Relaxed surfaces of Sc2V2O7 (Fd-3m)

Miller indices refer to the conventional cell with roughly a = 9.7 Å. A slab's termination, or an adsorbate's site, needn't be the most stable one. Unless it was free, the lattice is the bulk crystal's, which may come from another functional.

A (331) slab (70 O, 20 Sc and 20 V atoms, net moment 20 μB), relaxed in r2SCAN with the first 42 atoms held:
110
Lattice="6.8507 0 0 3.4253 14.9307 0 0 0 26.0133" pbc="T T F"
O 5.138 11.821 11.17
V 1.713 3.536 11.363
Sc 5.138 3.536 11.363
V 3.425 11.002 11.363
V 6.851 11.002 11.363
O 8.563 10.182 11.557
O 3.164 2.417 11.895
O 7.112 2.417 11.895
O 5.138 7.825 12.112
O 1.713 7.465 12.197
O 3.686 0.06 12.451
O 6.59 0.06 12.451
Sc 3.425 6.287 12.475
Sc 6.851 6.287 12.475
O 3.164 12.513 12.499
O 7.112 12.513 12.499
Sc 5.138 13.752 12.475
V 8.563 13.752 12.475
O 1.713 4.749 12.837
O 5.138 5.108 12.753
O 3.686 10.156 13.054
O 6.59 10.156 13.054
O 5.138 2.391 13.393
V 3.425 1.572 13.586
V 6.851 1.572 13.586
V 5.138 9.037 13.586
Sc 8.563 9.037 13.586
O 1.713 0.752 13.779
O 3.686 7.918 14.118
O 6.59 7.918 14.118
O 8.563 13.325 14.335
O 5.138 12.966 14.42
O 3.164 3.083 14.721
O 7.112 3.083 14.721
V 1.713 4.322 14.697
Sc 5.138 4.322 14.697
O 3.164 5.561 14.674
O 7.112 5.561 14.674
Sc 3.425 11.787 14.697
Sc 6.851 11.787 14.697
O 8.563 10.609 14.975
O 5.138 10.249 15.06
O 2.213 1.775 6.94
O 4.219 6.2 7.618
O 8.508 11.863 7.647
O 7.102 4.205 7.91
O 5.092 11.417 7.955
O 6.744 1.788 8.142
V 1.512 2.655 8.055
O 3.121 3.851 8.121
Sc 5.218 3.12 8.236
O 5.093 8.766 8.255
Sc 3.333 10.402 8.349
Sc 6.895 10.529 8.373
O 8.504 9.248 8.452
O 7.266 14.317 8.476
O 3.237 14.055 8.593
V 3.423 5.538 8.83
O 1.757 6.222 8.813
V 8.499 13.209 8.804
V 6.922 5.471 9.238
Sc 4.945 12.852 9.313
O 5.143 4.673 9.49
O 1.873 2.094 9.709
O 3.075 11.887 9.749
O 7.143 12.052 9.732
V 5.108 8.296 9.863
Sc 6.768 0.681 9.992
O 5.016 2.01 9.96
O 6.612 7.085 10.007
Sc 1.87 8.099 10.064
O 3.714 6.969 10.162
O 3.657 9.466 10.224
O 6.399 9.641 10.258
Sc 3.481 0.682 10.443
O 8.566 14.211 10.581
O 5.126 14.525 10.565
O 3.024 4.607 10.774
O 7.098 4.722 10.872
O 6.589 0.606 15.234
O 3.707 0.683 15.294
O 8.503 7.886 15.619
Sc 5.202 14.631 15.65
V 6.719 7.121 15.715
V 3.347 7.022 15.871
V 8.543 14.545 16.014
O 5.161 6.089 16.239
O 3.333 13.256 16.42
O 6.924 13.401 16.436
Sc 6.836 2.109 16.594
O 5.161 3.412 16.596
O 1.606 3.714 16.635
Sc 3.303 2.309 16.765
O 3.806 8.448 16.794
Sc 8.532 9.566 16.765
V 5.157 9.729 16.861
O 1.684 1.123 17.079
O 6.562 8.447 17.065
O 6.892 10.9 17.083
O 5.248 0.745 17.335
O 3.481 10.736 17.402
O 2.85 6.052 17.587
Sc 4.922 4.91 17.881
V 6.873 12.474 18.034
V 1.813 4.727 18.114
V 3.426 12.452 18.059
O 3.32 3.687 18.519
O 6.931 4.892 18.529
O 5.195 12.655 18.643
O 8.53 12.567 18.711

A (331) slab (70 O, 20 Sc and 20 V atoms, net moment 20 μB), relaxed in r2SCAN with the first 43 atoms held:
110
Lattice="6.8507 0 0 3.4253 14.9307 0 0 0 26.3996" pbc="T T F"
O 3.686 6.346 11.34
O 6.59 6.346 11.34
O 5.138 11.394 11.641
O 8.563 11.754 11.557
O 3.164 1.512 11.943
O 7.112 1.512 11.943
V 1.713 2.75 11.919
Sc 5.138 2.75 11.919
O 3.164 3.989 11.895
O 7.112 3.989 11.895
Sc 3.425 10.216 11.919
Sc 6.851 10.216 11.919
O 8.563 9.037 12.197
O 5.138 8.678 12.282
O 7.112 14.085 12.499
O 10.015 14.085 12.499
O 1.713 6.32 12.837
V 3.425 5.501 13.03
V 6.851 5.501 13.03
Sc 5.138 12.966 13.03
V 8.563 12.966 13.03
O 5.138 4.681 13.224
O 3.164 11.847 13.562
O 7.112 11.847 13.562
O 1.713 2.324 13.779
O 5.138 1.965 13.864
Sc 3.425 0.786 14.142
Sc 6.851 0.786 14.142
V 5.138 8.251 14.142
Sc 8.563 8.251 14.142
O 3.686 9.49 14.118
O 6.59 9.49 14.118
O 3.686 7.013 14.166
O 6.59 7.013 14.166
O 5.138 14.538 14.42
O 8.563 14.179 14.504
O 3.164 4.655 14.721
O 7.112 4.655 14.721
O 5.138 11.821 15.06
V 1.713 3.536 15.253
Sc 5.138 3.536 15.253
V 3.425 11.002 15.253
V 6.851 11.002 15.253
O 3.548 5.673 7.362
O 6.728 5.673 7.362
O 3.791 8.076 7.391
O 6.485 8.076 7.391
V 5.138 6.602 7.515
Sc 1.713 7.075 7.559
O 3.285 2.986 7.971
O 6.991 2.986 7.971
O 8.563 9.059 8.266
O 5.138 10.303 8.282
V 1.713 2.283 8.552
V 3.546 9.383 8.656
V 6.73 9.383 8.656
Sc 5.138 1.888 8.853
O 0.416 0.941 9.244
O 3.01 0.941 9.244
Sc 3.43 4.709 9.232
Sc 6.846 4.709 9.232
O 1.713 6.111 9.307
O 5.138 6.125 9.275
O 3.092 13.365 9.597
O 7.184 13.365 9.597
O 3.231 10.934 9.763
O 7.045 10.934 9.763
Sc 5.138 12.13 9.774
V 8.563 12.239 9.834
O 1.713 3.447 9.92
O 5.138 3.532 9.905
O 3.612 8.505 10.191
O 6.664 8.505 10.191
O 5.138 0.833 10.59
V 0.053 0.001 10.711
V 3.373 0.001 10.711
V 5.138 7.363 10.857
O 5.138 13.979 10.936
Sc 1.713 7.274 11.013
O 8.563 10.116 15.409
O 3.375 2.332 15.817
O 6.901 2.332 15.817
O 1.713 7.37 16.013
O 5.138 7.759 15.998
Sc 3.516 6.246 16.188
Sc 6.76 6.246 16.188
O 3.079 12.353 16.436
O 7.197 12.353 16.436
Sc 5.138 13.503 16.39
O 5.138 5.086 16.537
O 1.713 4.497 16.71
O 6.894 14.806 16.668
O 10.233 14.806 16.668
V 8.563 13.656 16.82
O 3.718 9.912 16.859
O 6.558 9.912 16.859
Sc 8.563 9.044 17.249
V 3.413 1.512 17.448
V 6.863 1.512 17.448
V 5.138 8.584 17.771
O 5.138 1.802 17.983
O 3.723 7.641 18.041
O 6.553 7.641 18.041
O 1.713 1.615 18.079
O 5.138 12.599 18.182
Sc 3.552 11.315 18.299
Sc 6.725 11.315 18.299
O 8.563 13.329 18.429
O 8.563 10.491 18.661
O 5.138 9.988 18.951

A (111) slab (28 O, 8 Sc and 8 V atoms, net moment 8 μB), relaxed in r2SCAN with the first 19 atoms held:
44
Lattice="6.8507 0 0 -3.4253 5.9329 0 0 0 24.6887" pbc="T T F"
O -1.713 4.944 10.034
Sc 1.713 0.989 10.733
V 5.138 0.989 10.733
Sc 0 3.955 10.733
Sc 3.425 3.955 10.733
O 1.713 2.966 11.432
O 3.686 0.151 11.645
O 6.59 0.151 11.645
O 5.138 2.665 11.645
O 1.713 0.688 13.044
O -0.261 4.106 13.044
O 3.686 4.106 13.044
V 0 0 13.53
V 3.425 0 13.53
V -1.713 2.966 13.53
Sc 1.713 2.966 13.53
O -0.261 1.827 14.016
O 3.686 1.827 14.016
O 1.713 5.245 14.016
O 3.786 0.208 7.288
O 6.49 0.208 7.288
O 5.138 2.55 7.288
Sc -1.713 4.944 7.912
V -0.087 1.927 7.98
V 3.512 1.927 7.98
V 1.713 5.044 7.98
O 1.713 1.227 8.102
O 0.206 3.836 8.102
O 3.219 3.836 8.102
O -0.184 1.871 9.765
O 3.609 1.871 9.765
O 1.713 5.156 9.765
O -1.713 3.34 15.321
O -3.102 5.746 15.321
O -0.324 5.746 15.321
O 1.713 2.966 15.555
Sc -0.057 1.945 16.136
Sc 3.482 1.945 16.136
Sc 1.713 5.01 16.136
V -1.713 4.944 16.679
O 5.138 0.989 16.778
O 1.713 0.677 17.223
O -0.27 4.111 17.223
O 3.695 4.111 17.223

A (110) slab (42 O, 12 Sc and 12 V atoms, net moment 12 μB), relaxed in r2SCAN with the first 22 atoms held:
66
Lattice="6.8507 0 0 0 9.6883 0 0 0 23.7243" pbc="T T F"
Sc 0 0 10.875
Sc 3.425 0 10.875
O 5.138 1.211 10.875
O 1.713 1.58 10.875
O 5.138 4.002 10.875
V 0 4.844 10.875
V 3.425 4.844 10.875
O 1.713 5.686 10.875
O 5.138 8.108 10.875
O 1.713 8.477 10.875
O 0.261 3.633 12.327
O 3.164 3.633 12.327
O 3.686 6.055 12.327
O 6.59 6.055 12.327
V 1.713 2.422 12.588
Sc 5.138 2.422 12.588
Sc 1.713 7.266 12.588
V 5.138 7.266 12.588
O 0.261 1.211 12.849
O 3.164 1.211 12.849
O 3.686 8.477 12.849
O 6.59 8.477 12.849
O 5.138 0.073 6.815
O 1.713 9.615 6.815
V 0 0 7.446
V 3.425 0 7.446
O 1.713 3.266 7.404
O 5.138 6.423 7.404
O 5.138 3.734 7.604
O 1.713 5.954 7.604
Sc 0 4.844 7.793
Sc 3.425 4.844 7.793
O 0.066 1.279 8.744
O 3.36 1.279 8.744
O 3.491 8.41 8.744
O 6.785 8.41 8.744
V 1.713 2.438 8.929
V 5.138 7.25 8.929
Sc 5.138 2.581 9.267
Sc 1.713 7.107 9.267
O 0.294 3.623 9.461
O 3.131 3.623 9.461
O 3.72 6.065 9.461
O 6.556 6.065 9.461
O 5.138 0.889 14.32
O 1.713 3.448 14.336
O 5.138 3.6 14.307
O 1.713 6.088 14.307
O 5.138 6.24 14.336
O 1.713 8.8 14.32
V 0 0 14.428
V 3.425 0 14.428
Sc 0 4.844 14.548
Sc 3.425 4.844 14.548
O 0.44 1.215 15.653
O 2.985 1.215 15.653
O 3.865 8.473 15.653
O 6.411 8.473 15.653
Sc 5.138 2.33 15.796
Sc 1.713 7.358 15.796
V 1.713 2.682 15.96
V 5.138 7.006 15.96
O 0.104 3.503 16.301
O 3.321 3.503 16.301
O 3.53 6.185 16.301
O 6.747 6.185 16.301

A (211) slab (84 O, 24 Sc and 24 V atoms, net moment 24 μB), relaxed in r2SCAN with the first 52 atoms held:
132
Lattice="6.8507 0 0 0 16.7807 0 0 0 27.6039" pbc="T T F"
V 0 0 11.556
V 3.425 0 11.556
Sc 0 8.39 11.556
Sc 3.425 8.39 11.556
O 0.261 10.701 11.707
O 3.164 10.701 11.707
O 0.261 14.896 11.707
O 3.164 14.896 11.707
O 5.138 3.709 12.243
O 5.138 16.295 12.243
O 1.713 3.496 12.545
Sc 1.713 5.594 12.545
V 5.138 5.594 12.545
O 1.713 7.691 12.545
V 1.713 13.984 12.545
Sc 5.138 13.984 12.545
O 5.138 7.478 12.846
O 5.138 11.673 12.846
O 0.261 0.486 13.383
O 3.164 0.486 13.383
O 0.261 13.072 13.383
O 3.164 13.072 13.383
Sc 0 2.797 13.534
Sc 3.425 2.797 13.534
V 0 11.187 13.534
V 3.425 11.187 13.534
O 3.686 5.107 13.684
O 6.59 5.107 13.684
O 3.686 9.303 13.684
O 6.59 9.303 13.684
O 1.713 10.701 14.221
O 1.713 14.896 14.221
V 1.713 0 14.522
Sc 5.138 0 14.522
O 5.138 2.098 14.522
Sc 1.713 8.39 14.522
V 5.138 8.39 14.522
O 5.138 14.683 14.522
O 1.713 1.885 14.824
O 1.713 6.08 14.824
O 3.686 7.478 15.36
O 6.59 7.478 15.36
O 3.686 11.673 15.36
O 6.59 11.673 15.36
V 0 5.594 15.511
V 3.425 5.594 15.511
Sc 0 13.984 15.511
Sc 3.425 13.984 15.511
O 0.261 3.709 15.662
O 3.164 3.709 15.662
O 0.261 16.295 15.662
O 3.164 16.295 15.662
O 3.431 3.99 7.022
O 6.845 3.99 7.022
O 3.755 0.083 7.281
O 6.521 0.083 7.281
Sc 3.483 2.083 7.797
Sc 6.793 2.083 7.797
O 5.138 14.53 8.209
V 5.138 16.229 8.218
O 3.494 6.861 8.34
O 6.782 6.861 8.34
O 1.713 1.586 8.473
V 0.034 4.895 8.451
V 3.391 4.895 8.451
O 1.713 14.417 8.683
O 5.138 1.71 8.777
V 1.713 7.307 8.843
Sc 1.713 16.358 8.792
O 1.713 5.408 9.138
O 5.138 4.867 9.224
O 0.184 11.682 9.413
O 3.241 11.682 9.413
O 0.149 3.363 9.543
O 3.276 3.363 9.543
Sc 5.138 6.907 9.604
Sc 0.048 13.887 9.72
Sc 3.377 13.887 9.72
O 3.727 16.139 9.661
O 6.549 16.139 9.661
O 1.713 8.629 10.095
V 1.713 11.295 10.261
V 5.138 2.93 10.414
O 5.138 8.87 10.453
Sc 1.713 2.438 10.598
O 5.138 13.225 10.669
O 1.713 0.341 10.826
Sc 5.138 11.157 10.757
O 1.713 13.037 10.893
O 3.697 6.32 11.174
O 6.579 6.32 11.174
O 3.717 1.813 11.351
O 6.559 1.813 11.351
O 5.138 5.214 16.064
Sc 1.713 11.174 16.258
O 5.138 9.469 16.377
O 1.713 9.168 16.524
V 1.713 2.866 16.565
V 5.138 11.26 16.555
O 5.138 0.518 16.702
Sc 5.138 2.686 16.717
O 1.713 13.508 16.688
O 5.138 13.501 16.875
V 0.026 0.085 17.385
V 3.399 0.085 17.385
O 0.211 6.061 17.435
O 3.215 6.061 17.435
O 0.303 1.808 17.458
O 3.122 1.808 17.458
Sc 0.026 8.26 17.681
Sc 3.4 8.26 17.681
O 0.019 11.225 17.713
O 3.407 11.225 17.713
O 1.713 16.274 17.883
O 1.713 4.042 18.069
Sc 5.138 5.54 18.063
O 5.138 3.684 18.348
V 1.713 5.727 18.399
O 5.138 7.59 18.381
O 3.969 15.685 18.497
O 6.307 15.685 18.497
Sc 1.713 14.292 18.6
O 1.713 7.544 18.741
V 5.138 14.095 18.67
O 3.531 13.443 19.215
O 6.745 13.443 19.215
V 0 11.135 19.429
V 3.425 11.135 19.429
O 0.028 9.505 19.535
O 3.398 9.505 19.535
O 1.713 11.586 19.945
O 5.138 11.468 19.996
